Relaxed surfaces of BaAl5Cu6 (I-42d)

Miller indices refer to the conventional cell with roughly a = 10.5 Å, c = 6.9 Å. A slab's termination, or an adsorbate's site, needn't be the most stable one. Unless it was free, the lattice is the bulk crystal's, which may come from another functional.

A (101) slab with Al11Ba3Cu5 beyond the crystal's formula (26 Al, 6 Ba and 23 Cu atoms), relaxed in r2SCAN:
55
Lattice="8.1384 0 0 1.4219 8.0132 0 0 0 28.6306" pbc="T T F"
Ba 5.386 4.507 7.581
Al 4.764 7.767 8.133
Al 8.461 3.403 8.208
Al 2.654 2.264 8.44
Ba 8.039 0.014 8.793
Cu 4.914 1.531 9.178
Al 2.336 4.81 9.156
Cu 8.126 5.086 10.032
Al 6.409 7.03 10.02
Al 6.805 2.843 10.393
Cu 4.03 6.207 10.373
Cu 1.31 2.771 10.619
Al 2.913 0.773 10.662
Al 4.087 3.434 10.759
Cu 5.379 1.058 11.501
Cu 2.064 5.089 11.549
Cu 6.093 5.053 11.46
Al 8.162 6.829 12.118
Cu 7.808 1.386 12.242
Al 2.717 7.401 12.323
Al 8.188 3.981 12.455
Cu 5.354 7.297 12.489
Cu 5.804 3.091 12.969
Al 4.129 5.166 12.968
Ba 2.67 2.21 13.628
Al 5.67 0.739 13.923
Cu 1.719 5.439 13.969
Cu 9.444 7.952 14.315
Al 7.645 2.395 14.708
Cu 3.708 7.107 14.662
Ba 6.721 5.606 15.002
Cu 5.306 2.673 15.661
Al 3.556 4.686 15.662
Cu 1.244 3.852 16.142
Al 4.014 0.482 16.175
Al 1.602 6.467 16.308
Cu 6.635 0.403 16.388
Al 1.214 1.005 16.512
Cu 7.382 2.738 17.13
Cu 3.992 6.705 17.082
Cu 3.324 2.732 17.17
Al 5.269 4.424 17.872
Al 8.094 5.115 17.968
Cu 6.406 7.043 18.012
Al 5.376 1.645 18.237
Cu 2.548 4.965 18.257
Cu 2.937 0.736 18.599
Al 1.322 2.766 18.61
Cu 6.998 3.277 19.453
Al 4.22 6.389 19.474
Ba 9.368 7.948 19.837
Al 6.671 5.631 20.19
Al 4.535 0.112 20.422
Al 0.884 4.515 20.498
Ba 3.985 3.333 21.049

A (101) slab with Al10Ba4 beyond the crystal's formula (50 Al, 12 Ba and 48 Cu atoms), relaxed in r2SCAN:
110
Lattice="10.4558 0 0 0 12.4744 0 0 0 28.6306" pbc="T T F"
Ba 0.006 5.336 7.627
Ba 5.195 11.741 7.554
Al 3.03 3.662 8.109
Al 8.114 10.094 8.139
Al 2.4 10.025 8.202
Al 7.498 3.786 8.287
Al 0.021 8.967 8.429
Cu 5.284 2.686 8.664
Ba 0.057 0.072 8.802
Ba 5.273 6.297 8.807
Cu 3.212 1.425 9.196
Al 7.357 1.385 9.172
Al 2.175 7.575 9.152
Cu 8.458 7.726 9.167
Al 1.274 3.047 10.008
Cu 9.14 2.975 10.037
Cu 3.902 9.205 10.031
Al 6.494 9.277 10.017
Cu 2.182 5.378 10.37
Al 8.264 5.432 10.399
Al 3.026 11.644 10.398
Cu 7.4 11.632 10.368
Al 3.967 3.471 10.633
Cu 1.279 9.665 10.617
Al 5.212 0.9 10.737
Cu 6.53 3.484 10.698
Al 9.18 9.735 10.658
Al 0 7.128 10.76
Cu 2.566 1.424 11.507
Cu 7.819 1.385 11.549
Cu 10.42 4.557 11.469
Cu 2.584 7.606 11.544
Cu 7.823 7.671 11.499
Cu 5.187 10.789 11.46
Al 10.452 1.827 12.125
Al 5.22 8.062 12.118
Cu 1.269 11.817 12.244
Al 3.946 5.619 12.309
Cu 6.51 5.617 12.253
Al 9.161 11.871 12.321
Al 8.268 3.644 12.475
Cu 2.165 3.676 12.485
Al 3.021 9.862 12.454
Cu 7.385 9.914 12.482
Al 6.543 12.228 12.949
Al 1.321 5.983 12.964
Cu 9.102 6.039 12.981
Cu 3.86 12.267 12.958
Ba 5.213 2.76 13.624
Ba 10.438 8.998 13.634
Al 2.151 1.416 13.926
Al 7.382 7.658 13.921
Cu 8.297 1.426 13.973
Cu 3.065 7.662 13.97
Cu 0.027 0.128 14.311
Cu 5.255 6.365 14.319
Cu 3.069 5.067 14.658
Al 7.379 5.077 14.704
Al 2.154 11.31 14.709
Cu 8.293 11.306 14.66
Ba 10.441 3.733 15.007
Ba 5.21 9.969 14.997
Cu 3.874 0.455 15.649
Al 6.549 0.51 15.667
Al 1.315 6.739 15.681
Cu 9.088 6.7 15.672
Cu 7.393 2.818 16.145
Cu 2.157 9.053 16.148
Al 3.04 2.849 16.155
Al 8.249 9.106 16.177
Al 9.174 0.875 16.321
Al 3.933 7.097 16.31
Cu 1.282 0.876 16.377
Cu 6.497 7.15 16.386
Al 5.225 4.667 16.506
Al 10.448 10.906 16.513
Cu 2.591 5.108 17.082
Cu 7.794 5.07 17.124
Cu 2.595 11.297 17.131
Cu 7.812 11.362 17.086
Cu 5.192 1.937 17.162
Cu 10.415 8.179 17.171
Cu 1.302 3.01 17.932
Al 10.44 5.593 17.894
Al 5.228 11.84 17.871
Al 9.195 3.022 17.998
Al 3.952 9.233 17.972
Cu 6.507 9.303 18.014
Al 3.036 1.061 18.232
Al 8.254 7.324 18.233
Cu 7.41 1.115 18.26
Cu 2.173 7.336 18.263
Al 6.502 3.447 18.622
Cu 3.912 3.519 18.594
Al 1.266 9.691 18.614
Cu 9.13 9.763 18.6
Cu 8.44 5.068 19.435
Al 2.129 5.109 19.459
Cu 3.23 11.242 19.463
Al 7.403 11.392 19.478
Ba 0.046 0.196 19.824
Ba 5.285 6.421 19.828
Cu 0.056 3.807 19.967
Al 5.249 10.001 20.201
Al 2.27 2.707 20.344
Al 7.627 8.942 20.429
Al 8.258 2.831 20.522
Al 2.887 8.874 20.491
Ba 5.234 1.157 21.004
Ba 10.423 7.227 21.076

A (101) slab with Al10Ba4 beyond the crystal's formula (50 Al, 12 Ba and 48 Cu atoms), relaxed in r2SCAN:
110
Lattice="10.4558 0 0 0 12.4744 0 0 0 28.6306" pbc="T T F"
Ba 5.225 11.667 7.578
Ba 0.062 5.333 7.652
Al 8.119 10.051 8.125
Al 7.601 3.818 8.204
Al 2.392 10.025 8.207
Al 5.219 2.76 8.401
Al 0.026 8.945 8.427
Cu 2.973 3.813 8.524
Ba 0.05 0.05 8.809
Ba 5.295 6.296 8.812
Cu 3.24 1.448 9.15
Al 7.388 1.376 9.151
Al 2.188 7.572 9.166
Cu 8.464 7.703 9.17
Al 1.249 3.045 10.004
Cu 9.122 2.976 10.034
Cu 3.903 9.203 10.033
Al 6.498 9.267 10.023
Cu 2.152 5.408 10.402
Al 8.26 5.421 10.392
Cu 7.398 11.625 10.362
Al 3.03 11.658 10.382
Cu 6.517 3.442 10.611
Cu 1.276 9.672 10.617
Al 5.229 0.9 10.742
Al 3.987 3.497 10.703
Al 9.179 9.729 10.652
Al 10.449 7.13 10.77
Cu 5.186 10.796 11.448
Cu 2.587 1.443 11.476
Cu 7.805 1.373 11.54
Cu 10.408 4.548 11.479
Cu 7.815 7.661 11.499
Cu 2.575 7.629 11.56
Al 10.441 1.822 12.118
Al 5.218 8.063 12.125
Cu 6.497 5.589 12.241
Cu 1.274 11.843 12.227
Al 3.925 5.646 12.339
Al 9.156 11.865 12.316
Al 8.248 3.632 12.452
Cu 2.164 3.687 12.472
Al 3.02 9.88 12.451
Cu 7.38 9.909 12.482
Cu 3.863 12.282 12.947
Al 1.307 5.996 12.965
Cu 9.088 6.034 12.978
Al 6.541 12.219 12.958
Ba 5.219 2.764 13.649
Ba 10.433 9.007 13.635
Al 2.158 1.421 13.908
Al 7.382 7.65 13.926
Cu 8.294 1.42 13.961
Cu 3.068 7.672 13.977
Cu 0.034 0.127 14.306
Cu 5.262 6.366 14.325
Cu 3.066 5.074 14.67
Al 7.386 5.072 14.722
Al 2.154 11.318 14.705
Cu 8.296 11.295 14.653
Ba 10.447 3.729 14.982
Ba 5.205 9.961 14.996
Cu 3.86 0.459 15.653
Al 6.535 0.498 15.665
Al 1.313 6.748 15.673
Cu 9.091 6.686 15.684
Cu 2.152 9.059 16.149
Cu 7.391 2.807 16.158
Al 3.02 2.862 16.178
Al 8.248 9.088 16.179
Al 9.152 0.848 16.291
Al 3.928 7.103 16.314
Cu 1.269 0.905 16.389
Cu 6.501 7.125 16.403
Al 5.213 4.672 16.513
Al 10.446 10.905 16.506
Cu 2.577 5.121 17.091
Cu 2.587 11.307 17.131
Cu 7.803 11.339 17.07
Cu 5.18 1.946 17.152
Cu 7.815 5.05 17.155
Cu 10.414 8.172 17.182
Al 9.215 2.996 17.928
Al 0.001 5.593 17.888
Al 5.221 11.838 17.86
Cu 1.289 3.051 18.019
Al 3.951 9.239 17.979
Cu 6.504 9.296 18.013
Al 3.032 1.072 18.239
Cu 7.38 1.085 18.229
Al 8.258 7.31 18.249
Cu 2.171 7.343 18.269
Al 6.477 3.448 18.627
Cu 3.895 3.517 18.597
Al 1.27 9.701 18.607
Cu 9.131 9.765 18.598
Cu 8.468 5.045 19.481
Al 2.16 5.117 19.479
Cu 3.236 11.265 19.461
Al 7.416 11.396 19.464
Ba 0.067 0.198 19.819
Ba 5.278 6.443 19.822
Cu 8.201 2.68 20.107
Al 10.447 3.733 20.23
Al 5.253 10.022 20.204
Al 2.373 2.676 20.427
Al 7.62 8.943 20.423
Al 2.891 8.917 20.505
Ba 5.29 1.16 20.979
Ba 10.453 7.3 21.052

A (101) slab with Al4Ba2Cu beyond the crystal's formula (24 Al, 6 Ba and 25 Cu atoms), relaxed in r2SCAN:
55
Lattice="8.1384 0 0 1.4219 8.0132 0 0 0 28.6306" pbc="T T F"
Ba 5.458 4.55 7.609
Al 4.801 7.964 8.131
Al 8.576 3.326 8.297
Cu 2.708 2.334 8.661
Ba 9.495 7.997 8.817
Cu 4.996 1.544 9.185
Al 2.383 4.761 9.161
Cu 8.139 5.104 10.036
Al 6.419 7.032 10.009
Al 6.834 2.854 10.406
Cu 4.038 6.244 10.362
Al 2.94 0.822 10.639
Cu 1.3 2.784 10.699
Al 4.109 3.419 10.741
Cu 5.397 1.061 11.506
Cu 2.062 5.126 11.539
Cu 6.096 5.062 11.465
Al 8.171 6.845 12.122
Cu 7.813 1.395 12.256
Al 2.725 7.439 12.313
Al 8.191 4.005 12.479
Cu 5.356 7.32 12.485
Al 4.119 5.19 12.944
Cu 5.814 3.099 12.968
Ba 2.682 2.232 13.634
Al 5.67 0.739 13.927
Cu 1.719 5.446 13.97
Cu 9.445 7.951 14.315
Al 7.645 2.395 14.704
Cu 3.701 7.108 14.661
Ba 6.698 5.598 14.997
Cu 5.297 2.665 15.662
Al 3.534 4.7 15.687
Cu 1.221 3.854 16.146
Al 3.989 0.484 16.152
Al 1.563 6.465 16.318
Cu 6.626 0.4 16.375
Al 1.196 0.999 16.509
Cu 7.377 2.72 17.125
Cu 3.957 6.714 17.092
Cu 3.315 2.73 17.166
Al 5.28 4.4 17.889
Cu 6.395 7.055 17.931
Al 8.041 5.097 17.992
Al 5.36 1.619 18.225
Cu 2.511 4.964 18.268
Cu 2.917 0.726 18.594
Al 1.319 2.757 18.621
Cu 6.971 3.199 19.446
Al 4.26 6.334 19.469
Ba 9.391 7.91 19.813
Cu 6.593 5.59 19.969
Al 6.012 7.999 20.333
Al 8.822 4.513 20.499
Ba 3.93 3.269 21.022

A (101) slab with Al8Ba4Cu2 beyond the crystal's formula (48 Al, 12 Ba and 50 Cu atoms), relaxed in r2SCAN:
110
Lattice="10.4558 0 0 0 12.4744 0 0 0 28.6306" pbc="T T F"
Ba 0.01 5.314 7.625
Ba 5.263 11.613 7.632
Al 3.025 3.651 8.12
Al 2.368 10.033 8.203
Al 7.495 3.764 8.294
Al 10.442 8.961 8.399
Cu 8.2 10.044 8.527
Cu 5.282 2.653 8.661
Ba 0.047 0.053 8.816
Ba 5.259 6.278 8.827
Al 2.157 7.582 9.147
Cu 8.461 7.67 9.143
Cu 3.208 1.402 9.189
Al 7.359 1.355 9.169
Al 1.27 3.027 10.016
Cu 9.139 2.954 10.04
Cu 3.893 9.198 10.03
Al 6.473 9.277 10.001
Cu 2.186 5.364 10.363
Al 8.26 5.417 10.392
Al 3.021 11.631 10.396
Cu 7.385 11.64 10.386
Al 3.968 3.452 10.636
Cu 1.287 9.65 10.611
Al 5.203 0.897 10.748
Cu 6.526 3.463 10.695
Al 0.004 7.124 10.749
Al 9.219 9.718 10.701
Cu 2.568 1.411 11.508
Cu 10.418 4.554 11.459
Cu 2.587 7.591 11.537
Cu 7.822 7.678 11.475
Cu 5.179 10.782 11.471
Cu 7.816 1.387 11.554
Al 10.45 1.817 12.129
Al 5.214 8.049 12.115
Cu 6.507 5.616 12.238
Cu 1.264 11.804 12.241
Al 3.944 5.606 12.31
Al 9.156 11.874 12.336
Al 8.263 3.642 12.474
Cu 2.163 3.663 12.485
Al 3.02 9.85 12.452
Cu 7.395 9.918 12.467
Al 6.542 12.232 12.945
Al 1.325 5.974 12.957
Cu 9.096 6.044 12.958
Cu 3.852 12.26 12.968
Ba 5.209 2.756 13.634
Ba 10.451 8.991 13.657
Al 2.15 1.41 13.931
Al 7.385 7.661 13.907
Cu 8.298 1.433 13.974
Cu 3.065 7.656 13.963
Cu 0.032 0.129 14.319
Cu 5.26 6.365 14.311
Cu 3.07 5.061 14.656
Al 7.378 5.084 14.699
Al 2.157 11.307 14.724
Cu 8.293 11.311 14.667
Ba 10.437 3.737 14.997
Ba 5.223 9.977 14.974
Cu 3.868 0.449 15.673
Al 6.553 0.52 15.674
Al 1.314 6.736 15.686
Cu 9.079 6.708 15.662
Cu 7.391 2.83 16.145
Al 3.035 2.852 16.157
Cu 2.167 9.05 16.163
Al 8.248 9.118 16.178
Al 9.172 0.888 16.32
Al 3.929 7.094 16.294
Cu 1.279 0.877 16.393
Cu 6.492 7.164 16.389
Al 5.222 4.676 16.501
Al 10.442 10.919 16.515
Cu 2.588 5.106 17.076
Cu 7.796 5.082 17.123
Cu 7.815 11.377 17.094
Cu 5.19 1.939 17.172
Cu 10.407 8.186 17.159
Cu 2.594 11.29 17.156
Cu 1.298 3.03 17.936
Al 10.431 5.596 17.882
Al 3.991 9.25 17.929
Al 5.231 11.844 17.881
Al 9.196 3.041 17.995
Cu 6.515 9.318 18.02
Al 3.032 1.077 18.239
Cu 2.157 7.328 18.245
Al 8.249 7.337 18.235
Cu 7.414 1.13 18.268
Cu 3.911 3.539 18.591
Al 6.498 3.467 18.615
Al 1.245 9.691 18.63
Cu 9.121 9.77 18.6
Cu 8.436 5.091 19.442
Al 2.131 5.139 19.462
Cu 3.233 11.298 19.487
Al 7.385 11.386 19.484
Ba 0.031 0.215 19.803
Ba 5.275 6.441 19.814
Cu 0.054 3.84 19.97
Cu 2.972 8.923 20.104
Al 5.214 10.007 20.232
Al 2.267 2.729 20.337
Al 7.596 8.935 20.427
Al 8.252 2.842 20.511
Ba 5.238 1.179 21.006
Ba 0.035 7.355 20.999

A (101) slab with Al5Ba3Cu3 beyond the crystal's formula (20 Al, 6 Ba and 21 Cu atoms), relaxed in r2SCAN:
47
Lattice="8.1384 0 0 1.4219 8.0132 0 0 0 28.6306" pbc="T T F"
Ba 5.594 4.661 7.911
Al 2.295 4.629 9.137
Ba 1.431 8.011 9.054
Cu 8.131 5.073 10.049
Al 6.407 7.045 10.052
Al 2.989 0.792 10.522
Al 6.849 2.901 10.505
Cu 4.062 6.201 10.465
Cu 1.337 2.786 10.605
Al 4.129 3.467 10.813
Cu 5.32 1.152 11.333
Cu 2.033 5.143 11.533
Cu 6.137 5.111 11.555
Al 8.156 6.883 12.159
Cu 7.746 1.388 12.251
Al 2.71 7.434 12.317
Al 8.199 4.029 12.511
Cu 5.387 7.356 12.509
Cu 5.802 3.114 12.993
Al 4.116 5.206 12.97
Ba 2.632 2.221 13.572
Al 5.662 0.774 13.871
Cu 1.71 5.451 13.982
Cu 9.431 7.968 14.315
Cu 3.698 7.117 14.648
Al 7.613 2.409 14.759
Ba 6.717 5.645 15.058
Cu 5.285 2.68 15.637
Al 3.519 4.705 15.661
Al 3.965 0.48 16.12
Cu 1.18 3.829 16.122
Al 1.571 6.479 16.314
Cu 6.644 0.464 16.379
Al 1.161 1.02 16.471
Cu 3.259 2.699 17.076
Cu 3.945 6.745 17.097
Cu 7.3 2.812 17.298
Al 5.228 4.389 17.818
Cu 6.387 7.019 18.026
Al 5.311 1.612 18.126
Al 8.062 5.044 18.109
Cu 2.549 4.932 18.166
Cu 2.948 0.729 18.582
Al 1.307 2.771 18.579
Al 4.406 6.398 19.494
Ba 9.364 7.839 19.576
Ba 3.797 3.155 20.72

A (101) slab with Al7Ba5Cu4 beyond the crystal's formula (42 Al, 12 Ba and 46 Cu atoms), relaxed in r2SCAN:
100
Lattice="10.4558 0 0 0 12.4744 0 0 0 28.6306" pbc="T T F"
Ba 0.12 5.208 7.791
Ba 5.1 11.51 7.813
Al 7.521 3.753 8.242
Cu 5.35 2.469 8.714
Ba 5.226 6.252 8.932
Ba 0.072 12.435 8.994
Al 7.427 1.307 9.156
Cu 3.216 1.384 9.241
Al 2.074 7.771 9.171
Cu 9.189 2.914 10.02
Al 6.495 9.319 10.013
Al 1.319 2.993 10.062
Cu 3.879 9.244 10.061
Al 8.288 5.343 10.41
Cu 7.403 11.61 10.429
Al 3.896 3.489 10.484
Cu 2.115 5.412 10.48
Al 9.143 9.655 10.509
Al 3.016 11.655 10.475
Cu 1.26 9.673 10.614
Cu 6.514 3.448 10.672
Al 5.243 0.867 10.778
Al 10.438 7.088 10.809
Cu 7.891 7.644 11.287
Cu 10.423 4.479 11.514
Cu 5.186 10.794 11.498
Cu 2.59 1.441 11.566
Cu 7.816 1.376 11.557
Cu 2.61 7.636 11.566
Al 5.252 8.063 12.11
Al 10.435 1.801 12.177
Cu 6.538 5.642 12.21
Al 3.944 5.635 12.283
Al 9.165 11.849 12.317
Cu 1.284 11.851 12.287
Al 8.265 3.618 12.488
Cu 2.173 3.671 12.53
Al 3.041 9.868 12.486
Cu 7.383 9.863 12.46
Cu 9.115 6.044 12.941
Al 1.321 6.001 12.979
Al 6.551 12.2 12.973
Cu 3.858 12.256 13.012
Ba 5.198 2.777 13.59
Ba 10.452 9.036 13.597
Al 7.404 7.657 13.832
Al 2.154 1.389 13.974
Cu 8.301 1.418 13.997
Cu 3.066 7.691 13.993
Cu 0.03 0.105 14.346
Cu 5.258 6.389 14.284
Cu 3.073 5.076 14.634
Cu 8.294 11.276 14.638
Al 7.381 5.104 14.656
Al 2.176 11.311 14.798
Ba 10.426 3.716 15.041
Ba 5.225 9.932 15.034
Cu 9.086 6.712 15.619
Cu 3.887 0.449 15.69
Al 6.549 0.492 15.652
Al 1.323 6.768 15.657
Cu 7.401 2.823 16.101
Al 3.037 2.876 16.143
Al 8.269 9.1 16.145
Cu 2.155 9.105 16.17
Al 9.172 0.858 16.348
Al 3.937 7.119 16.314
Cu 6.512 7.117 16.344
Cu 1.31 0.851 16.421
Al 5.207 4.692 16.454
Al 0.024 10.905 16.521
Cu 5.195 2.015 17.117
Cu 2.588 5.118 17.074
Cu 7.818 5.052 17.065
Cu 10.414 8.174 17.132
Cu 7.838 11.332 17.064
Cu 2.663 11.324 17.343
Al 5.21 11.879 17.822
Al 0.015 5.627 17.853
Cu 1.286 3.046 17.959
Cu 6.487 9.295 18.016
Al 9.124 3.004 18.147
Al 3.916 9.313 18.121
Cu 7.343 1.081 18.15
Al 3.06 1.15 18.22
Al 8.244 7.313 18.156
Cu 2.175 7.358 18.201
Al 6.547 3.5 18.569
Cu 3.961 3.58 18.61
Al 1.267 9.649 18.617
Cu 9.107 9.724 18.57
Cu 8.444 5.11 19.389
Al 2.199 5.186 19.475
Al 7.302 11.197 19.459
Ba 5.3 6.533 19.637
Ba 10.454 0.242 19.698
Cu 0.122 4.024 19.916
Al 2.293 2.74 20.388
Ba 5.348 1.286 20.839
Ba 10.328 7.458 20.818

A (101) slab with Al5Ba5Cu2 beyond the crystal's formula (40 Al, 12 Ba and 44 Cu atoms), relaxed in r2SCAN:
96
Lattice="10.4558 0 0 0 12.4744 0 0 0 28.6306" pbc="T T F"
Ba 5.133 11.434 7.842
Ba 0.07 5.147 7.895
Ba 5.234 6.236 9.044
Ba 0.004 12.454 8.986
Al 7.336 1.508 9.114
Al 2.094 7.743 9.152
Cu 3.162 1.326 9.257
Al 1.328 2.982 10.025
Cu 9.135 2.98 10.029
Al 6.508 9.308 10.032
Cu 3.897 9.22 10.063
Cu 7.369 11.634 10.436
Al 3.922 3.443 10.508
Cu 2.146 5.382 10.473
Al 8.299 5.368 10.466
Al 9.138 9.68 10.507
Al 3.022 11.634 10.452
Cu 6.515 3.425 10.606
Cu 1.26 9.661 10.602
Al 5.248 0.852 10.759
Al 0.007 7.099 10.798
Cu 7.913 7.661 11.31
Cu 7.843 1.379 11.525
Cu 10.452 4.466 11.526
Cu 5.186 10.769 11.521
Cu 2.61 1.448 11.575
Cu 2.624 7.623 11.556
Al 5.257 8.058 12.138
Al 0.022 1.796 12.171
Cu 6.548 5.653 12.227
Al 3.95 5.626 12.313
Cu 1.299 11.853 12.26
Al 9.175 11.858 12.3
Al 8.287 3.605 12.48
Cu 2.188 3.667 12.53
Al 3.041 9.861 12.484
Cu 7.391 9.861 12.48
Cu 9.125 6.039 12.945
Al 1.333 5.994 12.979
Al 6.565 12.207 12.958
Cu 3.87 12.258 13.005
Ba 5.231 2.781 13.571
Ba 10.453 9.037 13.585
Al 7.407 7.66 13.851
Al 2.171 1.396 13.98
Cu 8.311 1.416 13.971
Cu 3.067 7.676 13.998
Cu 0.041 0.106 14.333
Cu 5.269 6.387 14.297
Cu 8.295 11.291 14.633
Cu 3.083 5.077 14.66
Al 7.399 5.098 14.651
Al 2.179 11.308 14.779
Ba 5.225 9.931 15.046
Ba 0.004 3.713 15.059
Cu 9.098 6.71 15.625
Cu 3.897 0.454 15.686
Al 6.561 0.5 15.652
Al 1.337 6.761 15.672
Cu 7.416 2.826 16.101
Al 8.268 9.107 16.146
Al 3.059 2.888 16.15
Cu 2.163 9.107 16.15
Al 9.178 0.867 16.318
Al 3.947 7.109 16.33
Cu 1.32 0.84 16.404
Cu 6.527 7.115 16.371
Al 5.25 4.697 16.46
Al 0.029 10.909 16.492
Cu 5.224 2.028 17.105
Cu 7.838 5.045 17.056
Cu 2.615 5.115 17.105
Cu 10.413 8.199 17.11
Cu 7.852 11.345 17.075
Cu 2.685 11.307 17.321
Al 5.235 11.868 17.833
Al 0.02 5.641 17.872
Cu 1.287 3.068 18.024
Cu 6.488 9.306 18.029
Al 9.15 3.05 18.123
Al 3.91 9.287 18.124
Al 3.071 1.125 18.165
Cu 7.374 1.111 18.158
Cu 2.141 7.334 18.195
Al 8.249 7.334 18.179
Cu 3.907 3.513 18.602
Al 6.556 3.511 18.605
Al 1.28 9.66 18.599
Cu 9.125 9.748 18.568
Cu 8.39 5.167 19.373
Al 2.108 4.985 19.517
Al 7.322 11.225 19.479
Ba 0.006 0.258 19.587
Ba 5.232 6.513 19.644
Ba 5.298 1.346 20.736
Ba 10.361 7.534 20.788
